Relaxed point defects in Ge2TeSe (Pm)

Each is one defect in a periodic cell, named by the atoms that it adds and removes. Nearby atoms may have rearranged, and its site needn't be the most stable one. Unless it was free, the lattice is the bulk crystal's, which may come from another functional.

One Se vacancy (Ge24Se11Te12, charge +2), loosely relaxed in r2SCAN+rVV10:
47
Lattice="4.7294 -8.0892 -5.8856 4.7294 8.0892 -5.8856 3.3687 0 11.7906" pbc="T T T"
Te 9.054 0.064 -8.65
Ge 4.733 0.161 -5.867
Ge 4.744 3.978 -5.896
Ge 9.007 0.052 -5.79
Se 6.291 -1.947 -5.671
Se 6.527 1.981 -5.714
Se 6.387 5.93 -5.694
Ge 6.45 -6.166 -3.76
Ge 6.425 -1.971 -3.082
Ge 6.579 2.026 -3.127
Ge 6.496 6.04 -3.095
Te 4.173 -0.034 -2.886
Te 8.252 -4.183 -2.79
Te 4.24 -4.123 -2.843
Te 8.478 -0.069 -2.814
Te 4.22 4.009 -2.816
Te 8.513 4.022 -2.841
Ge 4.264 0.088 -0.06
Ge 4.277 -3.99 -0.014
Ge 8.529 -3.964 -0.023
Ge 4.266 4.04 -0.005
Ge 8.568 4.093 0.021
Se 5.893 -1.97 0.145
Ge 8.494 0.189 0.05
Se 6.079 1.923 0.126
Se 6.066 -6.13 0.213
Se 10.401 -1.987 0.199
Se 10.234 2.019 0.219
Se 5.947 5.955 0.235
Ge 6.038 -1.97 2.733
Ge 6.044 1.992 2.721
Ge 6.059 -6.017 2.81
Ge 10.388 -2.016 2.757
Ge 10.336 2.035 2.798
Ge 6.043 5.993 2.808
Te 7.998 -0.021 3.039
Te 8.011 -3.995 3.076
Te 3.637 0.029 3.088
Te 8.043 3.951 3.073
Ge 3.637 0.225 5.887
Ge 7.851 7.723 5.919
Ge 7.774 -3.619 5.969
Se 5.618 -2.107 6.063
Se 5.435 2.046 6.103
Ge 5.59 -2.014 8.653
Ge 5.559 2.051 8.672
Te 3.268 -0.093 9.029

One Se vacancy (Ge24Se11Te12, charge -2), loosely relaxed in r2SCAN+rVV10:
47
Lattice="4.7294 -8.0892 -5.8856 4.7294 8.0892 -5.8856 3.3687 0 11.7906" pbc="T T T"
Te 8.988 0.038 -8.717
Ge 5.011 -4.188 -5.959
Se 6.585 -2.185 -5.753
Ge 8.959 0.013 -5.84
Ge 4.659 4.171 -5.794
Se 6.3 2.07 -5.618
Ge 6.519 -2.12 -3.22
Ge 6.587 6.124 -3.068
Ge 6.434 2.053 -3.025
Te 8.365 -4.2 -2.776
Te 8.391 -0.047 -2.754
Te 4.214 4.073 -2.8
Te 4.209 -4.133 -2.734
Te 4.218 -0.058 -2.728
Te 8.418 3.994 -2.725
Ge 1.977 1.911 -0.417
Ge 0.157 0.117 -0.027
Ge 4.302 -4.025 0.096
Ge 8.335 -3.761 0.068
Ge 8.437 0.151 0.095
Ge 4.065 0.402 0.101
Ge 4.056 4.088 0.1
Ge 8.443 4.134 0.145
Se 1.721 -2.082 0.215
Se 5.969 2.08 0.249
Se 5.943 -6.146 0.314
Se 6.106 -2.196 0.257
Se 10.14 -1.948 0.252
Se 10.175 2.028 0.316
Se 5.909 6.061 0.269
Ge 6.008 -2.033 2.815
Ge 5.959 2.077 2.836
Ge 6.024 -6.11 2.859
Ge 10.316 -1.895 2.85
Ge 10.313 2.041 2.883
Ge 5.883 5.989 2.876
Te 8.102 -4.177 3.037
Te 3.78 -0.054 3.025
Te 7.969 4.013 3.13
Te 7.947 -0.019 3.183
Ge 3.884 -0.025 5.943
Ge 7.882 0.231 6.004
Se 5.663 1.828 6.092
Se 5.491 -2.092 6.204
Ge 5.593 -2.058 8.813
Ge 5.734 2.1 8.787
Te 3.216 -0.101 8.977

One Se vacancy (Ge24Se11Te12, charge +1, atomic moments summing to 0.5 μB), loosely relaxed in r2SCAN+rVV10:
47
Lattice="4.7294 -8.0892 -5.8856 4.7294 8.0892 -5.8856 3.3687 0 11.7906" pbc="T T T"
Te 9.015 0.022 -8.687
Ge 4.712 0.145 -5.86
Ge 9.008 0.038 -5.815
Se 6.302 -1.964 -5.682
Se 6.485 1.991 -5.712
Se 6.388 5.95 -5.68
Ge 6.39 -6.127 -3.695
Ge 6.461 -1.979 -3.094
Ge 6.555 2.04 -3.131
Ge 6.499 6.062 -3.08
Te 8.364 -4.127 -2.865
Te 4.18 -0.032 -2.865
Te 4.255 -4.13 -2.819
Te 8.481 -0.043 -2.821
Te 4.212 4.007 -2.844
Te 8.51 4.017 -2.833
Ge 4.27 -3.993 0
Ge 8.536 -3.962 -0.037
Ge 4.256 0.07 -0.024
Ge 8.494 0.145 0.04
Ge 4.216 4.033 0.04
Ge 8.571 4.079 0.031
Se 5.908 -1.995 0.133
Se 6.065 -6.154 0.193
Se 10.368 -1.999 0.165
Se 6.039 1.942 0.158
Se 10.23 1.995 0.215
Se 5.928 5.965 0.221
Ge 6.025 -1.966 2.727
Ge 10.386 -2.02 2.733
Ge 6.036 2.013 2.746
Ge 6.077 -6.033 2.787
Ge 10.338 2.026 2.797
Ge 6.035 6.009 2.799
Te 8.004 -3.992 3.059
Te 7.996 -0.025 3.053
Te 3.628 0.055 3.078
Te 8.039 3.974 3.072
Ge 3.641 0.195 5.905
Ge 8.077 4.013 5.922
Ge 7.929 7.821 5.933
Ge 7.832 -3.691 5.959
Se 5.638 -2.138 6.067
Se 5.43 2.036 6.118
Ge 5.611 -2.025 8.651
Ge 5.562 2.061 8.703
Te 3.301 -0.083 8.999

One Se vacancy (Ge24Se11Te12, charge -3, atomic moments summing to 0.6 μB), relaxed in r2SCAN+rVV10:
47
Lattice="4.7294 -8.0892 -5.8856 4.7294 8.0892 -5.8856 3.3687 0 11.7906" pbc="T T T"
Te 8.982 0.031 -8.819
Ge 8.978 0.004 -5.881
Ge 5.029 -4.207 -5.787
Se 6.575 -2.211 -5.7
Se 6.398 6.02 -5.657
Se 6.25 2.11 -5.621
Ge 6.547 -2.08 -3.171
Ge 6.374 2.084 -3.054
Ge 6.538 6.106 -3.05
Te 4.242 -4.152 -2.826
Te 8.463 -4.135 -2.76
Te 4.219 -0.077 -2.795
Te 8.396 -0.007 -2.826
Te 4.162 4.035 -2.794
Te 8.42 3.993 -2.798
Ge 2.175 1.994 -2.566
Ge 0.187 0.126 0.014
Ge 2.023 1.918 -0.019
Ge 4.324 -4.058 0.056
Ge 8.389 -3.839 0.122
Ge 8.396 0.174 0.096
Ge 8.423 4.136 0.116
Se 5.972 -6.138 0.199
Se 6.117 -2.251 0.212
Se 10.129 -1.955 0.217
Ge 4.101 0.397 0.155
Se 10.152 2.052 0.239
Ge 4.021 4.061 0.161
Se 5.891 6.105 0.247
Se 5.988 2.069 0.281
Ge 6.085 -6.114 2.756
Ge 6.005 -2.007 2.769
Ge 10.319 -1.934 2.798
Ge 10.304 2.037 2.793
Ge 5.995 2.06 2.928
Ge 5.87 6.015 2.89
Te 3.787 -0.059 2.956
Te 8.085 -4.142 3.098
Te 7.979 -0.035 3.118
Te 7.982 4.046 3.1
Ge 3.927 -0.005 5.934
Se 5.677 1.817 5.998
Ge 7.948 4.17 6.031
Se 5.512 -2.118 6.143
Ge 7.783 0.297 6.061
Ge 5.635 -2.067 8.734
Te 3.331 -0.038 8.853

One Te vacancy (Ge24Se12Te11, charge +2), loosely relaxed in r2SCAN+rVV10:
47
Lattice="4.7294 -8.0892 -5.8856 4.7294 8.0892 -5.8856 3.3687 0 11.7906" pbc="T T T"
Te 8.856 -0.049 -8.789
Ge 4.743 0.043 -5.901
Ge 8.935 0.099 -5.865
Se 6.304 -6.041 -5.7
Se 6.432 -2.064 -5.74
Se 6.458 1.969 -5.727
Se 6.374 6.024 -5.695
Ge 6.348 -5.974 -3.162
Ge 6.505 -2.024 -3.164
Ge 6.39 6.019 -3.177
Ge 6.545 2.04 -3.147
Te 8.408 -4.121 -2.863
Te 8.466 -0.051 -2.854
Te 4.332 4.086 -2.852
Te 4.244 -4.147 -2.814
Te 8.454 4.065 -2.811
Te 4.204 -0.015 -2.715
Ge 4.282 -3.99 0.032
Ge 8.49 -3.931 0.024
Ge 8.546 0.101 -0.008
Ge 8.548 4.164 0.041
Se 6.078 -2.118 0.089
Ge 4.336 0.014 0.071
Se 10.277 2.004 0.115
Ge 4.264 4.069 0.051
Se 5.94 -6.101 0.181
Se 10.215 -2.069 0.197
Se 6.069 1.944 0.167
Se 5.91 6.004 0.226
Ge 5.964 -6.038 2.746
Ge 6.037 -1.964 2.652
Ge 10.288 2.005 2.685
Ge 10.3 -2.036 2.757
Ge 6.014 1.88 2.757
Ge 5.966 6.022 2.758
Te 7.89 -4.009 3.022
Te 8.092 -0.068 3.066
Te 7.885 3.897 3.061
Ge 8.02 -3.908 5.901
Ge 8.053 4.058 5.916
Ge 8.03 -7.96 5.966
Ge 3.822 0.104 6.016
Se 5.549 2 6.124
Se 5.537 -1.989 6.215
Ge 5.606 2.057 8.625
Ge 5.607 -2.001 8.765
Te 3.263 -0.026 8.793

One Ge vacancy (Ge23Se12Te12, charge -2), relaxed in r2SCAN+rVV10:
47
Lattice="4.7294 -8.0892 -5.8856 4.7294 8.0892 -5.8856 3.3687 0 11.7906" pbc="T T T"
Te 8.967 -0.045 -8.897
Ge 9.112 0.016 -6.034
Ge 4.781 -3.984 -5.892
Ge 4.779 4.062 -5.844
Se 6.386 -1.995 -5.683
Se 6.367 1.95 -5.665
Ge 6.534 -6.023 -3.259
Ge 6.551 6.021 -3.188
Ge 6.477 -1.993 -3.124
Ge 6.494 2.02 -3.086
Te 4.164 3.999 -2.859
Te 4.178 -4.08 -2.827
Te 8.486 -4.038 -2.842
Te 4.166 -0.033 -2.842
Te 8.471 -0.027 -2.829
Te 8.483 3.968 -2.81
Ge 8.526 -4.006 0.01
Ge 4.055 -3.822 0.036
Ge 8.485 0.047 0.029
Ge 4.032 3.919 0.044
Se 6.106 -6.189 0.113
Se 1.861 -2.258 0.118
Ge 4.153 0.093 0.082
Se 1.904 2.197 0.081
Ge 8.519 4.075 0.098
Se 6.09 6.113 0.106
Se 5.854 -1.991 0.236
Se 10.229 -2.024 0.179
Se 5.9 1.969 0.214
Se 10.199 1.964 0.252
Ge 6.086 -6.143 2.643
Ge 10.323 -1.997 2.733
Ge 6.121 6.135 2.68
Ge 5.979 -2.001 2.806
Ge 6.011 2.035 2.801
Ge 10.323 1.999 2.797
Te 7.994 -4.064 3.048
Te 3.707 -0.038 3.044
Te 8.016 3.997 3.044
Te 7.974 -0.028 3.073
Ge 7.967 0.083 5.952
Se 5.486 -2.111 6.104
Ge 3.584 0.026 6.08
Se 5.474 2.011 6.057
Ge 5.555 2.028 8.632
Ge 5.552 -2.011 8.653
Te 3.331 -0.031 9.046

One interstitial Se atom (Ge24Se13Te12, charge -2), loosely relaxed in r2SCAN+rVV10:
49
Lattice="4.7294 -8.0892 -5.8856 4.7294 8.0892 -5.8856 3.3687 0 11.7906" pbc="T T T"
Te 8.807 -0.108 -8.611
Ge 9.153 -0.244 -5.925
Ge 5.023 4.101 -5.879
Se 6.352 -2.054 -5.777
Se 6.407 1.891 -5.636
Ge 6.541 -6.11 -3.381
Ge 6.476 -2.028 -3.222
Ge 6.518 1.965 -3.04
Te 4.212 4.035 -2.976
Ge 6.598 5.953 -2.957
Te 4.269 -4.226 -2.9
Te 8.406 -4.1 -2.859
Te 4.225 -0.078 -2.877
Te 8.538 3.887 -2.799
Te 8.474 -0.093 -2.75
Se 6.223 5.928 -0.225
Se 6.201 -6.5 -0.069
Se 2.166 2.046 -0.116
Ge 4.333 4.16 -0.129
Ge 4.129 -4.073 -0.009
Ge 7.907 -3.996 -0.021
Se 2.281 -2.463 -0.021
Ge 4.065 0.29 -0.014
Se 5.926 -2.26 0.111
Ge 8.151 0.019 0.109
Ge 8.473 4.074 0.145
Se 5.945 2.054 0.166
Se 9.599 -2.248 0.366
Se 9.932 1.841 0.408
Ge 6.114 -6.258 2.467
Ge 5.945 -2.11 2.694
Ge 10.131 -2.03 2.939
Te 3.821 -0.111 2.888
Ge 10.237 1.949 2.934
Ge 5.998 2.134 2.877
Te 7.928 -4.18 3.036
Te 7.901 -0.061 3.109
Te 7.979 4.081 3.085
Ge 6.332 6.342 3.928
Ge 7.881 -6.818 5.101
Ge 3.821 0.132 5.734
Ge 7.877 -3.779 5.892
Se 5.646 1.921 5.864
Se 7.567 7.118 5.944
Se 5.672 -2.255 6.031
Ge 7.844 0.186 5.953
Ge 5.684 2.041 8.523
Te 3.527 -0.052 8.576
Ge 5.689 -2.105 8.71

One interstitial Te atom (Ge24Se12Te13, charge -2), loosely relaxed in r2SCAN+rVV10:
49
Lattice="4.7294 -8.0892 -5.8856 4.7294 8.0892 -5.8856 3.3687 0 11.7906" pbc="T T T"
Ge 9.21 0.009 -11.398
Te 8.838 -0.023 -8.463
Ge 4.725 4.071 -5.873
Se 6.378 -2.289 -5.697
Ge 8.554 -0.2 -5.702
Se 6.358 1.99 -5.637
Ge 6.59 6.002 -3.213
Ge 6.402 -2.084 -3.065
Ge 6.512 -5.996 -2.949
Te 8.534 -4.044 -2.913
Ge 6.448 1.995 -2.915
Te 4.196 4.015 -2.86
Te 4.23 -4.166 -2.843
Te 4.199 -0.113 -2.847
Te 8.509 3.953 -2.847
Te 8.382 -0.091 -2.67
Ge 8.825 4.309 -0.084
Ge 4.183 -4.013 0.034
Ge 8.292 -3.736 0.037
Se 6.107 -2.272 0.048
Ge 3.673 4.039 0.044
Se 5.399 5.788 -0.02
Se 1.902 -2.245 0.142
Ge 4.198 0.107 0.133
Se 5.961 1.92 0.117
Ge 8.51 0.075 0.163
Se 10.189 -2.018 0.265
Se 10.413 1.8 0.328
Se 5.61 -6.406 0.482
Se 1.792 1.599 0.479
Ge 6.303 6.221 2.397
Ge 6.097 2.026 2.657
Te 8.096 -4.242 2.893
Ge 6.164 -2.104 2.877
Ge 10.27 -2.014 2.85
Ge 10.33 2 2.944
Ge 5.976 -6.167 2.984
Te 3.991 -0.164 2.995
Te 8.046 4.007 3.016
Te 8.042 -0.072 3.127
Ge 3.356 1.465 5.264
Se 6.259 -2.533 5.641
Ge 8.083 -4.203 5.789
Ge 7.829 0.294 6.003
Se 5.891 2.08 5.953
Te 3.551 -1.031 6.494
Ge 5.411 -1.863 8.473
Ge 5.67 2.027 8.497
Te 3.421 0.074 9.547

One interstitial Ge atom (Ge25Se12Te12, charge +2), loosely relaxed in r2SCAN+rVV10:
49
Lattice="4.7294 -8.0892 -5.8856 4.7294 8.0892 -5.8856 3.3687 0 11.7906" pbc="T T T"
Te 8.99 -0.158 -8.746
Ge 9.05 0.031 -5.873
Se 6.309 -1.992 -5.754
Se 6.381 2.012 -5.721
Ge 4.895 4.089 -5.649
Ge 6.453 -6.134 -3.167
Ge 6.434 -2.036 -3.179
Ge 6.536 1.969 -3.128
Ge 6.595 6.048 -3.117
Te 4.201 -4.16 -2.872
Te 8.333 -4.118 -2.942
Te 8.475 -0.155 -2.86
Te 8.535 3.903 -2.915
Te 4.167 3.982 -2.939
Te 4.166 -0.052 -2.825
Ge 8.659 4.037 -0.058
Ge 4.247 -4.003 -0.001
Ge 12.802 0.006 0.046
Ge 8.438 0.225 0.032
Ge 3.984 0.289 0.027
Se 5.973 -2.121 0.105
Se 1.729 1.833 0.132
Se 10.344 1.917 0.115
Se 5.807 2.081 0.112
Ge 4.188 4.186 0.09
Se 6.093 -6.239 0.157
Ge 8.056 -3.695 0.221
Se 1.84 -2.152 0.18
Se 6.011 6.009 0.219
Se 9.931 -1.893 0.454
Ge 6.059 2.029 2.65
Ge 5.998 -2.029 2.711
Ge 10.362 1.949 2.728
Ge 6.128 6.206 2.726
Ge 6.045 -6.111 2.764
Te 8.218 3.917 2.812
Ge 10.289 -2 3.035
Te 3.773 -0.054 3.024
Te 7.968 -4.126 3.052
Te 7.931 -0.043 3.06
Ge 6.08 4.34 4.659
Ge 7.921 -3.785 5.934
Ge 3.724 0.102 5.872
Ge 7.897 0.169 5.933
Se 5.666 -2.163 5.959
Se 5.5 1.887 6.074
Ge 5.633 -2.07 8.552
Ge 5.595 2.004 8.624
Te 3.359 -0.077 8.93

One interstitial Ge atom (Ge25Se12Te12, charge +1, atomic moments summing to 0.5 μB), relaxed in r2SCAN+rVV10:
49
Lattice="4.7294 -8.0892 -5.8856 4.7294 8.0892 -5.8856 3.3687 0 11.7906" pbc="T T T"
Te 8.971 -0.155 -8.763
Ge 9.043 -0.027 -5.902
Ge 4.746 8.047 -5.865
Se 6.279 -1.96 -5.735
Se 6.351 2.028 -5.701
Ge 4.939 4.133 -5.552
Ge 6.462 -6.114 -3.173
Ge 6.419 -2.025 -3.169
Ge 6.542 1.981 -3.097
Te 8.564 3.91 -2.954
Ge 6.619 6.063 -3.047
Te 4.212 -4.162 -2.883
Te 8.331 -4.095 -2.929
Te 8.472 -0.132 -2.872
Te 4.143 4.003 -2.946
Te 4.169 -0.025 -2.839
Ge 8.668 4.023 -0.103
Ge 4.219 -3.986 -0.009
Ge 8.403 0.215 0.023
Ge 3.986 0.271 0.039
Se 6.094 -6.289 0.142
Se 5.973 -2.14 0.108
Se 1.754 1.793 0.131
Se 10.329 1.897 0.106
Se 5.809 2.079 0.126
Ge 4.163 4.16 0.075
Se 5.958 5.954 0.091
Ge 8.061 -3.736 0.183
Se 1.9 -2.134 0.193
Se 9.884 -1.929 0.457
Ge 6.048 -6.139 2.75
Ge 6.01 -2.014 2.711
Ge 10.364 1.952 2.717
Ge 6.065 2.109 2.707
Te 8.249 3.946 2.71
Ge 6.159 6.143 2.711
Ge 10.252 -1.993 3.021
Te 7.951 -4.131 3.052
Te 3.788 -0.035 3.056
Te 7.935 -0.009 3.064
Ge 6.325 4.397 4.687
Ge 7.892 -3.75 5.933
Ge 3.629 0.1 5.919
Se 5.699 -2.183 5.969
Ge 7.853 0.188 5.955
Se 5.4 1.875 6.1
Ge 5.662 -2.061 8.568
Ge 5.556 1.995 8.63
Te 3.371 -0.098 8.94

Se in place of one Ge atom (Ge23Se13Te12, charge +2), loosely relaxed in r2SCAN+rVV10:
48
Lattice="4.7294 -8.0892 -5.8856 4.7294 8.0892 -5.8856 3.3687 0 11.7906" pbc="T T T"
Te 8.9 -0.001 -8.736
Ge 8.93 0.078 -5.883
Se 6.423 -2.111 -5.699
Se 6.387 6.023 -5.738
Se 6.384 1.965 -5.647
Ge 6.427 6.098 -3.165
Ge 6.426 -2.059 -3.149
Ge 6.497 1.999 -3.103
Se 6.875 -6.045 -2.971
Te 4.126 -4.087 -2.848
Te 8.533 -4.08 -2.764
Te 8.423 -0.096 -2.811
Te 4.129 -0.036 -2.842
Te 4.205 4.019 -2.792
Te 8.395 4.02 -2.821
Se 1.753 1.996 -0.299
Ge 4.124 -3.897 0.015
Ge 4.234 0.145 0.025
Ge 8.476 0.109 0.024
Ge 4.356 4.113 0.029
Ge 8.489 4.169 0.02
Ge 8.619 -4.033 0.076
Se 6.026 6.046 0.112
Se 5.884 -6.089 0.226
Se 10.285 -2.089 0.169
Se 5.877 -2.013 0.195
Se 6.03 1.981 0.184
Se 10.191 1.995 0.201
Ge 5.903 -6.108 2.728
Ge 6.037 -2.026 2.707
Ge 10.344 -1.974 2.722
Ge 6.055 6.049 2.685
Ge 6.074 1.99 2.78
Ge 10.27 2.031 2.753
Te 7.909 -4.141 3.006
Te 8.001 -0.087 3.05
Te 3.798 -0.082 3.08
Te 7.974 4.003 3.063
Ge 8.1 -7.94 5.826
Ge 8.131 -4.055 5.855
Ge 8.071 0.025 5.927
Ge 8.031 4.115 5.93
Ge 3.819 0.098 5.951
Se 5.476 -2.015 6.101
Se 5.525 1.987 6.063
Ge 5.572 -2.054 8.658
Ge 5.605 2.079 8.802
Te 3.181 -0.041 8.902

Te in place of one Ge atom (Ge23Se12Te13, charge +2), relaxed in r2SCAN+rVV10:
48
Lattice="4.7294 -8.0892 -5.8856 4.7294 8.0892 -5.8856 3.3687 0 11.7906" pbc="T T T"
Te 8.874 -0.06 -8.7
Ge 8.953 0.074 -5.864
Se 6.415 -2.049 -5.689
Se 6.422 1.972 -5.69
Se 6.401 6.003 -5.743
Ge 6.457 6.029 -3.169
Te 6.561 -6.049 -3.127
Ge 6.486 -1.974 -3.128
Ge 6.521 2.011 -3.12
Te 4.133 -4.032 -2.874
Te 4.156 -0.041 -2.858
Te 8.457 3.997 -2.869
Te 8.559 -3.978 -2.75
Te 8.479 -0.04 -2.826
Te 4.184 3.994 -2.815
Ge 4.213 -3.925 0.03
Ge 12.718 0.014 0.005
Ge 4.258 0.072 -0.014
Ge 8.495 0.105 0.044
Se 1.602 1.966 0.034
Ge 4.276 4.103 -0.008
Ge 8.511 4.126 0.009
Se 5.963 -6.099 0.146
Ge 8.543 -3.955 0.099
Se 5.988 6.008 0.119
Se 10.248 -2.069 0.223
Se 5.963 -2.046 0.196
Se 5.997 1.959 0.153
Se 10.233 1.982 0.199
Ge 6.004 -6.067 2.715
Ge 6.083 -2.024 2.74
Ge 6.062 1.991 2.732
Ge 6.054 6.06 2.668
Ge 10.309 -2.047 2.761
Ge 10.29 2.04 2.754
Te 8.018 -0.049 3.041
Te 7.989 3.996 3.039
Te 7.982 -4.106 3.08
Te 3.836 -0.161 3.064
Ge 8.002 -3.871 5.948
Ge 3.792 0.088 5.922
Ge 8.067 0.093 5.935
Ge 8.062 4.099 5.901
Se 5.504 -2.054 6.07
Se 5.511 1.982 6.078
Ge 5.548 -1.99 8.636
Ge 5.598 2.02 8.65
Te 3.234 -0.037 8.962

Ge in place of one Se atom (Ge25Se11Te12, charge -2), relaxed in r2SCAN+rVV10:
48
Lattice="4.7294 -8.0892 -5.8856 4.7294 8.0892 -5.8856 3.3687 0 11.7906" pbc="T T T"
Te 8.957 -0.04 -8.808
Ge 4.931 -4.096 -5.915
Ge 9.009 -0.007 -5.933
Se 6.528 -2.119 -5.744
Se 6.28 2.078 -5.648
Ge 6.596 -6.111 -3.319
Ge 6.529 -2.043 -3.21
Ge 6.449 2.043 -3.088
Ge 6.523 6.068 -3.131
Te 4.228 -4.123 -2.858
Te 8.47 -4.087 -2.783
Te 4.214 -0.061 -2.788
Te 8.449 -0.023 -2.848
Te 4.157 4.033 -2.833
Te 8.46 3.986 -2.827
Ge 4.325 -4.049 0.005
Ge 0.138 0.128 -0.037
Ge 8.46 0.125 0.045
Ge 1.909 1.976 0.003
Ge 4.013 4.031 0.019
Ge 8.47 4.114 0.046
Ge 8.33 -3.82 0.098
Ge 3.999 0.422 0.053
Se 5.951 6.069 0.133
Se 5.991 -6.149 0.19
Se 6.114 -2.234 0.158
Se 1.701 -2.077 0.16
Se 10.101 -1.98 0.219
Se 10.215 2.002 0.226
Se 5.9 2.076 0.229
Ge 6.039 -6.12 2.741
Ge 6.055 -2.055 2.715
Ge 6.012 6.073 2.697
Ge 10.269 -1.965 2.796
Ge 10.329 2.023 2.775
Ge 5.994 2.07 2.81
Te 3.783 -0.095 3.01
Te 8.002 4.024 3.038
Te 8.051 -4.123 3.054
Te 7.965 -0.024 3.084
Ge 3.867 0.021 5.922
Ge 8.002 4.168 5.931
Ge 7.838 0.26 5.995
Se 5.491 -2.104 6.11
Se 5.639 1.849 6.092
Ge 5.601 -2.042 8.686
Ge 5.602 2.028 8.835
Te 3.281 -0.081 8.892
